Relaxed structures: Pa-3 MgSe2(100) on Fm-3m NaBr(100)

2 cells of MgSe2(100) on 5 of NaBr(100), with [01-1] along [01-3]; the film is strained by +2.2% and +2.2% in the plane and −1.1% along its normal. The learned potential PET-MAD placed the film on the substrate, for up to three pairs of terminations. DFT then relaxed up to 6 Å on each side of the interface, with the rest of the substrate held and the rest of the film rigid, and the same atoms of each slab alone.

The interface (35 Br, 24 Mg, 35 Na and 48 Se atoms), relaxed in r2SCAN+rVV10:
142
Lattice="4.165 8.3299 0 -8.3299 4.165 0 0 0 51.2" pbc="T T F"
Br -2.081 2.077 6.577
Br -6.246 6.242 6.577
Br -2.081 6.242 6.577
Br 2.084 6.242 6.577
Br -2.081 10.407 6.577
Na -4.162 4.162 6.706
Na 0.003 4.162 6.706
Na -4.162 8.327 6.706
Na 0.003 8.327 6.706
Na -4.162 12.492 6.706
Na -2.074 2.085 9.567
Br -4.165 4.162 9.605
Br 0 4.162 9.605
Na -6.239 6.25 9.567
Na -2.074 6.25 9.567
Na 2.091 6.25 9.567
Br -4.165 8.327 9.605
Br 0 8.327 9.605
Na -2.074 10.415 9.567
Br -4.165 12.492 9.605
Na 0 0 12.537
Br -2.083 2.083 12.537
Na -4.165 4.165 12.537
Na 0 4.165 12.537
Br -6.247 6.247 12.537
Br -2.083 6.247 12.537
Br 2.083 6.247 12.537
Na -4.165 8.33 12.537
Na 0 8.33 12.537
Br -2.083 10.412 12.537
Br 0 0 15.482
Na -2.083 2.083 15.482
Br -4.165 4.165 15.482
Br 0 4.165 15.482
Na -6.247 6.247 15.482
Na -2.083 6.247 15.482
Na 2.083 6.247 15.482
Br -4.165 8.33 15.482
Br 0 8.33 15.482
Na -2.083 10.412 15.482
Na 0 0 18.427
Br -2.083 2.083 18.427
Na -4.165 4.165 18.427
Na 0 4.165 18.427
Br -6.247 6.247 18.427
Br -2.083 6.247 18.427
Br 2.083 6.247 18.427
Na -4.165 8.33 18.427
Na 0 8.33 18.427
Br -2.083 10.412 18.427
Na -2.042 6.252 21.3
Br -4.206 8.288 21.345
Br 0.052 8.398 21.327
Br -0.021 0.074 21.447
Na -2.086 2.144 21.375
Br 0.026 4.111 21.43
Na -6.248 6.226 21.386
Na 2.084 6.254 21.354
Na -2.126 10.415 21.367
Br -4.178 4.174 21.46
Br -1.944 6.299 24.083
Br 2.104 6.291 24.207
Na 0.035 8.437 24.222
Br -2.171 10.341 24.205
Na -4.139 8.233 24.267
Na -4.234 4.21 24.485
Na 0.058 4.239 24.475
Na 4.111 8.326 24.451
Br -2.133 2.306 25.039
Br -6.304 6.191 24.964
Se 0.926 5.116 27.263
Se -2.854 5.899 27.281
Se 3.593 7.89 27.409
Se -5.243 3.186 27.455
Mg -2.629 3.192 27.972
Mg -6.784 5.29 28.088
Mg -0.599 7.165 28.177
Mg -4.821 9.526 28.238
Se 1.667 8.782 28.517
Se -2.044 9.583 28.499
Se 0.021 3.35 28.602
Se -4.581 6.799 28.668
Se -3.565 3.57 30.473
Se -7.336 4.389 30.535
Se 2.603 5.703 30.634
Se -1.086 6.409 30.604
Mg -1.675 10.452 31.121
Mg 0.394 4.147 31.206
Mg -3.787 6.263 31.191
Mg 2.474 8.413 31.163
Se -1.835 2.712 31.885
Se -6.434 6.123 31.899
Se -0.199 8.226 31.871
Se -3.901 8.973 31.88
Se -5.402 2.997 33.71
Se 0.846 5.08 33.71
Se -2.885 5.837 33.71
Se 3.363 7.92 33.71
Mg -2.725 3.155 34.382
Mg -6.892 5.24 34.384
Mg -0.645 7.322 34.384
Mg -4.807 9.402 34.382
Se -0.044 3.319 35.052
Se -4.649 6.721 35.053
Se 1.599 8.803 35.053
Se -2.127 9.566 35.052
Se -3.606 3.599 36.892
Se -7.334 4.356 36.895
Se 2.642 5.682 36.892
Se -1.087 6.438 36.895
Mg 0.403 4.196 37.565
Mg -3.764 6.281 37.564
Mg 2.483 8.364 37.564
Mg -1.679 10.443 37.565
Se -1.842 2.716 38.237
Se -6.444 6.117 38.237
Se -0.196 8.2 38.237
Se -3.925 8.964 38.237
Se -5.402 2.997 40.078
Se 0.846 5.08 40.078
Se -2.885 5.837 40.078
Se 3.363 7.92 40.078
Mg -2.758 3.177 40.792
Mg -6.905 5.2 40.79
Mg -0.657 7.282 40.79
Mg -4.841 9.425 40.792
Se -0.068 3.292 41.361
Se -4.684 6.719 41.366
Se 1.563 8.801 41.366
Se -2.15 9.54 41.361
Se -3.531 3.619 43.407
Se -7.248 4.38 43.411
Se 2.717 5.702 43.407
Se -1.001 6.463 43.411
Mg 0.469 4.087 43.772
Mg -3.771 6.402 43.772
Mg 2.476 8.484 43.772
Mg -1.613 10.334 43.772
Se -1.691 2.71 44.658
Se -6.321 6.205 44.666
Se -0.073 8.288 44.666
Se -3.774 8.957 44.658

The strained slab of Pa-3 MgSe2(100) alone (24 Mg and 48 Se atoms), relaxed in r2SCAN+rVV10:
72
Lattice="4.165 8.3299 0 -8.3299 4.165 0 0 0 30.72" pbc="T T F"
Se -5.251 3.083 6.66
Se 0.997 5.166 6.66
Se -2.708 5.867 6.66
Se 3.54 7.949 6.661
Mg -2.696 3.315 7.556
Mg -6.773 5.131 7.557
Mg -0.526 7.214 7.557
Mg -4.779 9.562 7.556
Se 0.063 3.35 7.922
Se -4.545 6.758 7.921
Se 1.702 8.841 7.922
Se -2.019 9.598 7.922
Se -3.605 3.62 9.97
Se -7.317 4.343 9.971
Se 2.643 5.703 9.97
Se -1.07 6.426 9.971
Mg 0.415 4.167 10.537
Mg -3.774 6.318 10.537
Mg 2.473 8.401 10.537
Mg -1.667 10.415 10.537
Se -1.815 2.72 11.26
Se -6.426 6.138 11.26
Se -0.179 8.22 11.26
Se -3.897 8.968 11.26
Se -5.395 3.002 13.083
Se 0.852 5.085 13.083
Se -2.878 5.843 13.083
Se 3.369 7.925 13.083
Mg -2.718 3.16 13.755
Mg -6.886 5.245 13.757
Mg -0.638 7.328 13.757
Mg -4.801 9.408 13.755
Se -0.038 3.324 14.425
Se -4.642 6.726 14.426
Se 1.605 8.808 14.426
Se -2.12 9.572 14.425
Se -3.599 3.605 16.265
Se -7.328 4.361 16.268
Se 2.648 5.687 16.265
Se -1.081 6.444 16.268
Mg 0.41 4.201 16.938
Mg -3.757 6.286 16.937
Mg 2.49 8.369 16.937
Mg -1.673 10.449 16.938
Se -1.836 2.722 17.61
Se -6.437 6.123 17.61
Se -0.19 8.205 17.61
Se -3.918 8.969 17.61
Se -5.395 3.002 19.451
Se 0.852 5.085 19.451
Se -2.878 5.843 19.451
Se 3.369 7.925 19.451
Mg -2.752 3.183 20.166
Mg -6.898 5.205 20.163
Mg -0.651 7.288 20.163
Mg -4.834 9.43 20.166
Se -0.061 3.297 20.734
Se -4.678 6.724 20.739
Se 1.57 8.807 20.739
Se -2.144 9.545 20.734
Se -3.524 3.625 22.78
Se -7.242 4.386 22.784
Se 2.723 5.707 22.78
Se -0.995 6.468 22.784
Mg 0.476 4.092 23.145
Mg -3.765 6.407 23.145
Mg 2.483 8.49 23.145
Mg -1.607 10.34 23.145
Se -1.685 2.715 24.031
Se -6.314 6.211 24.039
Se -0.067 8.293 24.039
Se -3.768 8.963 24.031
